Relaxed point defects in TiNi3 (P63/mmc)

Each is one defect in a periodic cell, named by the atoms that it adds and removes. Nearby atoms may have rearranged, and its site needn't be the most stable one. Unless it was free, the lattice is the bulk crystal's, which may come from another functional.

One Ti vacancy (Ni72Ti23), relaxed in r2SCAN:
95
Lattice="-10.1002 0 0 5.0501 -8.747 0 0 0 12.3703" pbc="T T T"
Ni -3.808 -8.03 1.047
Ni -1.258 -8.021 1.022
Ni 1.258 -8.021 1.022
Ni 3.808 -8.03 1.047
Ni -2.526 -5.826 1.022
Ni 2.526 -5.826 1.022
Ni -6.315 -3.646 1.016
Ni -3.785 -3.646 1.016
Ni -1.267 -3.647 1.022
Ni 1.267 -3.647 1.022
Ni -5.05 -1.455 1.016
Ni 0 -1.435 1.047
Ti -5.05 -5.841 1.103
Ti 0 -5.831 1.094
Ti -7.583 -1.453 1.103
Ti -2.517 -1.453 1.103
Ni -2.553 -8.696 3.093
Ti 0 -8.746 3.093
Ni 2.553 -8.696 3.093
Ni -3.757 -6.61 3.093
Ni -1.315 -6.59 3.093
Ni 1.315 -6.59 3.093
Ni 3.757 -6.61 3.093
Ti -2.524 -4.374 3.093
Ti 2.524 -4.374 3.093
Ni -5.05 -4.315 3.093
Ni 0 -4.313 3.093
Ni -6.262 -2.216 3.093
Ni -3.838 -2.216 3.093
Ni -1.204 -2.188 3.093
Ni 1.204 -2.188 3.093
Ni -3.808 -8.03 5.138
Ni 3.808 -8.03 5.138
Ti -5.05 -5.841 5.082
Ti 0 -5.831 5.091
Ti -7.583 -1.453 5.082
Ti -2.517 -1.453 5.082
Ni 0 -1.435 5.138
Ni -1.258 -8.021 5.163
Ni 1.258 -8.021 5.163
Ni -2.526 -5.826 5.163
Ni 2.526 -5.826 5.163
Ni -6.315 -3.646 5.169
Ni -3.785 -3.646 5.169
Ni -1.267 -3.647 5.163
Ni 1.267 -3.647 5.163
Ni -5.05 -1.455 5.169
Ni -5.05 -7.292 7.203
Ti -2.544 -7.3 7.231
Ni 0 -7.293 7.205
Ti 2.544 -7.3 7.231
Ni -6.315 -5.099 7.208
Ni -3.785 -5.099 7.208
Ni -1.266 -5.1 7.205
Ni 1.266 -5.1 7.205
Ni -7.573 -2.92 7.208
Ni -2.527 -2.92 7.208
Ti 0 -2.894 7.231
Ni -8.841 -0.727 7.203
Ni -6.308 -0.729 7.208
Ni -3.792 -0.729 7.208
Ni -1.26 -0.727 7.203
Ti -5.05 -2.916 7.266
Ti 0 -8.74 9.278
Ni -6.269 -6.536 9.278
Ni -3.832 -6.536 9.278
Ni -1.218 -6.534 9.278
Ni 1.218 -6.534 9.278
Ni -5.05 -4.428 9.278
Ti -2.519 -4.377 9.278
Ni 0 -4.425 9.278
Ti 2.519 -4.377 9.278
Ni -8.794 -2.161 9.278
Ni -6.36 -2.159 9.278
Ni -3.74 -2.159 9.278
Ni -1.306 -2.161 9.278
Ni -7.576 -0.051 9.278
Ni -2.524 -0.051 9.278
Ti 0 0 9.278
Ti -2.544 -7.3 11.325
Ti 2.544 -7.3 11.325
Ni -6.315 -5.099 11.347
Ni -3.785 -5.099 11.347
Ni -7.573 -2.92 11.347
Ti -5.05 -2.916 11.289
Ni -2.527 -2.92 11.347
Ti 0 -2.894 11.325
Ni -6.308 -0.729 11.347
Ni -3.792 -0.729 11.347
Ni -5.05 -7.292 11.352
Ni 0 -7.293 11.351
Ni -1.266 -5.1 11.351
Ni 1.266 -5.1 11.351
Ni -8.841 -0.727 11.352
Ni -1.26 -0.727 11.352

One Ni vacancy (Ni71Ti24), relaxed in r2SCAN:
95
Lattice="-10.1002 0 0 5.0501 -8.747 0 0 0 12.3703" pbc="T T T"
Ni -3.783 -8.013 1.002
Ni -1.268 -8.013 1.002
Ni 1.251 -8.028 1.027
Ni 3.799 -8.028 1.027
Ni -2.525 -5.838 1.025
Ni 2.525 -5.835 1.019
Ni -6.321 -3.643 1.016
Ni -3.786 -3.645 1.018
Ni -1.264 -3.645 1.018
Ni 1.27 -3.643 1.016
Ni -5.066 -1.446 1.03
Ni 0.016 -1.446 1.03
Ti -5.051 -5.834 1.095
Ti 0.001 -5.834 1.095
Ti -2.525 -1.458 1.092
Ti -7.575 -1.419 1.158
Ti -4.96 -8.737 3.093
Ti -0.09 -8.737 3.093
Ni 2.525 -8.7 3.093
Ni -3.712 -6.626 3.093
Ni -1.338 -6.626 3.093
Ni 1.303 -6.605 3.093
Ni 3.747 -6.605 3.093
Ti -2.525 -4.369 3.093
Ti 2.525 -4.391 3.093
Ni -5.041 -4.334 3.093
Ni -0.01 -4.334 3.093
Ni -6.25 -2.249 3.093
Ni -3.839 -2.208 3.093
Ni -1.211 -2.208 3.093
Ni 1.2 -2.249 3.093
Ti -7.575 -1.419 5.027
Ti -5.051 -5.834 5.09
Ti 0.001 -5.834 5.09
Ti -2.525 -1.458 5.093
Ni -3.783 -8.013 5.183
Ni -1.268 -8.013 5.183
Ni 1.251 -8.028 5.158
Ni 3.799 -8.028 5.158
Ni -2.525 -5.838 5.16
Ni 2.525 -5.835 5.166
Ni -6.321 -3.643 5.169
Ni -3.786 -3.645 5.167
Ni -1.264 -3.645 5.167
Ni 1.27 -3.643 5.169
Ni -5.066 -1.446 5.156
Ni 0.016 -1.446 5.156
Ni -5.057 -7.293 7.208
Ni 0.007 -7.293 7.208
Ni -6.317 -5.099 7.201
Ni -3.786 -5.102 7.2
Ni -1.265 -5.102 7.2
Ni 1.267 -5.099 7.201
Ni -7.575 -2.906 7.187
Ni -2.525 -2.921 7.202
Ni -8.835 -0.728 7.195
Ni -6.316 -0.728 7.195
Ni -3.792 -0.732 7.198
Ni -1.258 -0.732 7.198
Ti -2.525 -7.288 7.281
Ti 2.525 -7.293 7.265
Ti -5.053 -2.916 7.271
Ti 0.003 -2.916 7.271
Ni -6.271 -6.532 9.278
Ni -3.839 -6.532 9.278
Ni -1.211 -6.532 9.278
Ni 1.221 -6.532 9.278
Ti -7.575 -4.367 9.278
Ni -5.051 -4.428 9.278
Ti -2.525 -4.375 9.278
Ni 0.001 -4.428 9.278
Ni -8.79 -2.159 9.278
Ni -6.36 -2.159 9.278
Ni -3.74 -2.161 9.278
Ni -1.31 -2.161 9.278
Ni -7.575 -0.057 9.278
Ni -2.525 -0.056 9.278
Ti -5.052 -0.002 9.278
Ti 0.002 -0.002 9.278
Ni -5.057 -7.293 11.347
Ti -2.525 -7.288 11.275
Ni 0.007 -7.293 11.347
Ti 2.525 -7.293 11.291
Ti -5.053 -2.916 11.284
Ti 0.003 -2.916 11.284
Ni -6.317 -5.099 11.355
Ni -3.786 -5.102 11.355
Ni -1.265 -5.102 11.355
Ni 1.267 -5.099 11.355
Ni -7.575 -2.906 11.369
Ni -2.525 -2.921 11.354
Ni -8.835 -0.728 11.361
Ni -6.316 -0.728 11.361
Ni -3.792 -0.732 11.358
Ni -1.258 -0.732 11.358
